Relaxed structures from a DFT study of these cases:
- (cyclopentadienyl)trimethoxohafnium adsorbed on a full inhibitor layer of acetylacetone (enol) (bound by Hacac + NH2* → C5H7O2* + NH3; 3.4 per nm²) on amorphous Si3N4 with 4.3 NH2 and 4.3 NH per nm²
- the reaction [C5H7O2]* + HfCp(OMe)3 → OMe* + [C5H7O2]Hf(C5H5)(OMe)2 (HfCp(OMe)3 = (cyclopentadienyl)trimethoxohafnium) at a full inhibitor layer of acetylacetone (enol) (bound by Hacac + NH2* → C5H7O2* + NH3; 3.4 per nm²) on amorphous Si3N4 with 4.3 NH2 and 4.3 NH per nm²
- the reaction N-H* + HfCp(OMe)3 → N-Hf(C5H5)(OMe)2* + MeOH (HfCp(OMe)3 = (cyclopentadienyl)trimethoxohafnium) at a full inhibitor layer of acetylacetone (enol) (bound by Hacac + NH2* → C5H7O2* + NH3; 3.4 per nm²) on amorphous Si3N4 with 4.3 NH2 and 4.3 NH per nm²
- (cyclopentadienyl)trimethoxohafnium adsorbed on a full inhibitor layer of acetylacetone (enol) (bound by Hacac + NH2* → C5H7O2* + NH3; 3.4 per nm²), less one molecule per cell, on amorphous Si3N4 with 4.3 NH2 and 4.3 NH per nm²
- the reaction N-H* + HfCp(OMe)3 → N-Hf(C5H5)(OMe)2* + MeOH (HfCp(OMe)3 = (cyclopentadienyl)trimethoxohafnium) at a full inhibitor layer of acetylacetone (enol) (bound by Hacac + NH2* → C5H7O2* + NH3; 3.4 per nm²), less one molecule per cell, on amorphous Si3N4 with 4.3 NH2 and 4.3 NH per nm²
- the reaction [C5H7O2]* + HfCp(OMe)3 → OMe* + [C5H7O2]Hf(C5H5)(OMe)2 (HfCp(OMe)3 = (cyclopentadienyl)trimethoxohafnium) at a full inhibitor layer of acetylacetone (enol) (bound by Hacac + NH2* → C5H7O2* + NH3; 3.4 per nm²), less one molecule per cell, on amorphous Si3N4 with 4.3 NH2 and 4.3 NH per nm²

They can include metastable forms and reference structures, such as a clean host or a free molecule. Learned potentials proposed many of the starting structures, and made any amorphous part.

A slab (C23H57HfN43O9Si31), relaxed in r2SCAN+rVV10 with the first 39 atoms held:
164
Lattice="10.7284 0 0 0.5929 10.8538 0 0 0 30" pbc="T T F"
H 2.188 4.547 6
H 5.754 2.33 6.18
H 10.494 4.261 6.169
H 3.997 7.335 6.398
H 6.981 8.052 6.417
H 3.483 2.948 6.589
H 6.258 10.457 6.727
H 5.228 4.859 6.786
Si 1.007 4.577 6.898
H 1.956 8.568 7.009
H 10.335 1.802 7.178
N 3.734 6.919 7.282
Si 5.192 1.868 7.478
N 3.711 2.662 7.536
N 8.811 6.255 7.483
H 2.967 10.382 7.474
N 5.474 0.144 7.553
H 8.732 0.884 7.606
H 11.187 8.916 7.608
N 0.959 6.191 7.706
Si 7.428 7.49 7.714
N 8.138 0.096 7.828
Si 4.791 5.75 7.882
Si 2.231 7.385 7.867
N 10.335 8.554 8.019
N 1.193 3.546 8.275
Si 10.277 6.88 8.401
N 3.258 10.443 8.433
Si 10.619 2.415 8.501
N 6.178 6.616 8.522
Si 6.697 0.455 8.707
N 6.376 2.136 8.839
Si 2.889 3.427 8.774
Si 9.291 9.658 8.783
Si 8.696 4.95 8.914
N 7.897 8.588 8.904
N 9.094 3.269 8.985
N 3.942 4.813 9.137
N 2.371 7.853 9.543
Si 2.263 0.794 9.617
N 0.543 1.133 9.553
Si 3.488 9.26 9.633
Si 7.5 3.026 9.835
N 9.788 5.973 9.786
N 7.273 4.738 9.889
N 3.065 2.267 10.01
N 4.983 8.632 10.012
Si 6.643 8.92 10.037
Si 6.43 6.199 10.215
N 7.104 10.534 10.345
N 9.651 10.521 10.307
Si 3.934 5.088 10.828
N 3.43 10.561 10.812
Si 10.53 0.26 10.888
Si 1.969 7.072 11.108
N 7.037 7.593 11.09
N 5.019 6.28 11.248
N 2.317 5.344 11.321
N 7.797 2.442 11.44
Si 10.024 5.757 11.445
Si 8.431 10.341 11.506
Si 3.662 2.446 11.63
N 4.645 3.781 11.593
Si 4.724 7.94 11.626
N 0.968 9.682 11.619
N 11.11 7.055 11.739
N 10.516 4.116 11.775
N 3.048 7.993 12.143
N 4.74 1.268 12.263
N 10.499 1.359 12.252
Si 9.435 2.771 12.285
Si 1.417 4.239 12.34
N 8.964 8.866 12.348
Si 4.381 10.704 12.269
H 5.17 3.979 12.445
Si 10.638 8.568 12.424
Si 6.474 1.774 12.544
N 8.712 6.023 12.513
Si 7.928 7.519 12.531
N 2.219 2.713 12.609
N 5.265 9.275 12.613
Si 2.139 9.351 12.848
N 7.392 0.379 12.895
Si 1.263 1.379 13.201
H 8.683 5.419 13.326
N 2.93 10.832 13.318
H 5.75 9.136 13.49
N 6.241 2.937 13.779
H 7.977 10.704 13.754
N 9.058 3.178 13.895
O 1.182 4.883 13.88
O 7.078 7.641 13.928
N 0.871 8.766 13.876
H 3.549 6.132 13.974
H 7.111 3.333 14.139
H 6.345 5.681 14.054
H 3.845 4.412 14.173
H 9.662 3.877 14.323
H 5.589 2.703 14.513
H 0.99 8.02 14.548
H 8.989 2.425 14.577
C 3.421 5.291 14.666
C 6.695 6.498 14.694
O 0.707 1.676 14.751
C 1.971 5.098 14.929
H 5.367 0.254 15.167
H 3.195 2.337 15.15
H 7.537 6.144 15.297
H 5.87 6.794 15.345
H 3.963 5.502 15.586
H 3.169 0.681 15.738
H 3.953 8.536 15.717
H 6.835 1.077 15.786
O 9.851 5.127 15.782
C 1.317 1.685 15.929
C 2.807 1.691 15.942
C 6.014 0.409 16.037
H 9.132 10.423 16.129
C 1.461 5.164 16.191
O 9.08 1.741 16.376
H 5.801 4.026 16.52
H 2.604 7.652 16.465
C 8.465 9.679 16.536
C 7.101 9.945 16.541
C 10.791 5.084 16.575
H 10.788 7.494 16.586
H 7.578 4.063 16.672
C 3.572 8.127 16.665
H 11.004 9.247 16.74
H 5.395 0.87 16.81
H 3.187 2.025 16.906
H 2.186 5.304 16.986
O 6.213 9.138 16.978
C 0.615 1.657 17.098
C 9.007 8.525 17.101
C 6.636 4.178 17.222
O 4.457 7.194 17.214
C 10.495 8.378 17.153
C 9.91 1.632 17.278
H 3.401 8.981 17.336
O 8.311 7.588 17.616
O 6.548 5.43 17.818
H 1.215 1.65 17.999
H 6.584 3.384 17.978
C 10.519 4.987 18.059
Hf 6.234 7.31 18.093
H 9.447 5.037 18.243
H 10.809 8.214 18.187
H 10.93 4.05 18.443
H 11.023 5.795 18.594
C 9.422 1.419 18.695
H 9.305 0.341 18.85
H 8.444 1.882 18.818
H 10.117 1.79 19.448
H 4.895 9.83 19.567
C 5.439 8.958 19.898
H 7.551 9.655 19.872
H 3.836 7.429 20.108
C 6.838 8.864 20.055
C 4.88 7.691 20.176
C 7.148 7.54 20.439
C 5.937 6.812 20.515
H 8.137 7.141 20.604
H 5.84 5.765 20.757

A slab (C11H39N43O5Si31), relaxed in r2SCAN+rVV10 with the first 39 atoms held:
129
Lattice="10.7284 0 0 0.5929 10.8538 0 0 0 30" pbc="T T F"
H 2.188 4.547 6
H 5.754 2.33 6.18
H 10.494 4.261 6.169
H 3.997 7.335 6.398
H 6.981 8.052 6.417
H 3.483 2.948 6.589
H 6.258 10.457 6.727
H 5.228 4.859 6.786
Si 1.007 4.577 6.898
H 1.956 8.568 7.009
H 10.335 1.802 7.178
N 3.734 6.919 7.282
Si 5.192 1.868 7.478
N 3.711 2.662 7.536
N 8.811 6.255 7.483
H 2.967 10.382 7.474
N 5.474 0.144 7.553
H 8.732 0.884 7.606
H 11.187 8.916 7.608
N 0.959 6.191 7.706
Si 7.428 7.49 7.714
N 8.138 0.096 7.828
Si 4.791 5.75 7.882
Si 2.231 7.385 7.867
N 10.335 8.554 8.019
N 1.193 3.546 8.275
Si 10.277 6.88 8.401
N 3.258 10.443 8.433
Si 10.619 2.415 8.501
N 6.178 6.616 8.522
Si 6.697 0.455 8.707
N 6.376 2.136 8.839
Si 2.889 3.427 8.774
Si 9.291 9.658 8.783
Si 8.696 4.95 8.914
N 7.897 8.588 8.904
N 9.094 3.269 8.985
N 3.942 4.813 9.137
N 2.371 7.853 9.543
Si 2.265 0.794 9.617
N 0.546 1.135 9.551
Si 3.49 9.26 9.632
Si 7.497 3.028 9.841
N 9.784 5.976 9.788
N 7.273 4.741 9.887
N 3.068 2.268 10.009
N 4.985 8.626 10.002
Si 6.642 8.923 10.035
Si 6.429 6.2 10.217
N 7.103 10.536 10.347
N 9.648 10.528 10.302
Si 3.938 5.085 10.828
N 3.436 10.56 10.81
Si 10.528 0.262 10.881
Si 1.973 7.073 11.105
N 7.026 7.599 11.104
N 5.017 6.279 11.247
N 2.319 5.342 11.318
Si 10.02 5.758 11.444
N 7.786 2.46 11.454
Si 8.432 10.338 11.506
Si 3.665 2.445 11.629
N 4.647 3.782 11.605
Si 4.734 7.942 11.622
N 0.977 9.681 11.599
N 0.388 7.05 11.743
N 10.509 4.114 11.776
N 3.054 7.996 12.136
N 10.49 1.356 12.246
N 4.743 1.267 12.257
Si 9.428 2.772 12.296
Si 1.414 4.232 12.321
N 8.982 8.867 12.33
Si 4.384 10.704 12.271
Si 10.651 8.572 12.414
H 5.152 3.982 12.467
N 8.699 6.014 12.509
Si 7.946 7.526 12.529
Si 6.47 1.772 12.559
N 2.215 2.713 12.599
N 5.245 9.27 12.627
Si 2.145 9.359 12.837
N 7.357 0.353 12.889
Si 1.259 1.376 13.191
N 2.931 10.839 13.312
H 8.832 5.56 13.408
H 5.906 9.206 13.388
N 6.234 2.896 13.831
H 8.135 10.812 13.798
N 9.068 3.133 13.925
O 1.171 4.892 13.857
H 3.603 6.235 13.883
N 0.876 8.782 13.862
H 6.112 5.878 14.018
O 7.149 7.696 13.952
H 7.114 3.278 14.185
H 3.755 4.517 14.227
H 9.619 3.874 14.35
H 9.053 2.35 14.578
H 5.619 2.596 14.575
C 3.377 5.46 14.624
H 0.989 8.056 14.558
O 0.698 1.663 14.73
C 6.599 6.6 14.681
C 1.903 5.413 14.822
H 3.087 2.676 15.16
H 7.386 6.092 15.243
O 9.738 5.614 15.434
H 5.859 7.004 15.373
H 3.893 5.698 15.552
H 3.202 1.01 15.689
C 1.271 1.852 15.909
C 2.758 1.98 15.933
C 1.311 5.939 15.934
C 10.616 6.059 16.173
O 9.052 1.413 16.263
H 1.974 6.353 16.684
H 3.115 2.31 16.907
C 0.524 1.913 17.044
C 9.822 1.694 17.177
C 10.23 6.822 17.421
H 10.604 7.848 17.361
H 9.147 6.838 17.523
H 1.069 2.109 17.96
H 10.681 6.367 18.305
H 8.214 1.669 18.594
C 9.291 1.818 18.592
H 9.53 2.804 18.999
H 9.766 1.081 19.245

A molecule (C12H18HfO4), relaxed in r2SCAN+rVV10:
35
C12H18HfO4
C 0.285 3.321 -1.714
C 0.555 2.135 -0.837
O -0.039 1.059 -1.162
C 1.428 2.246 0.249
C 1.777 1.15 1.044
C 2.791 1.3 2.137
O 1.292 -0.016 0.894
H -0.791 3.502 -1.751
H 0.602 3.088 -2.733
H 0.796 4.218 -1.373
H 1.895 3.2 0.445
H 3.151 2.322 2.237
H 2.353 0.972 3.081
H 3.634 0.637 1.932
Hf -0.274 -0.915 -0.302
C -1.45 -0.918 1.944
C -1.814 0.301 1.328
C -2.586 0.001 0.183
C -2.691 -1.406 0.083
C -1.988 -1.974 1.173
H -0.83 -1.026 2.821
H -1.525 1.289 1.656
H -2.984 0.716 -0.521
H -3.19 -1.952 -0.703
H -1.857 -3.028 1.362
C 1.528 -3.146 1.013
O 0.785 -2.506 0.026
H 2.179 -3.905 0.566
H 2.156 -2.432 1.561
H 0.873 -3.649 1.738
C -1.232 -0.9 -3.311
O -0.615 -1.369 -2.156
H -2.319 -1.053 -3.27
H -0.85 -1.434 -4.188
H -1.045 0.173 -3.452
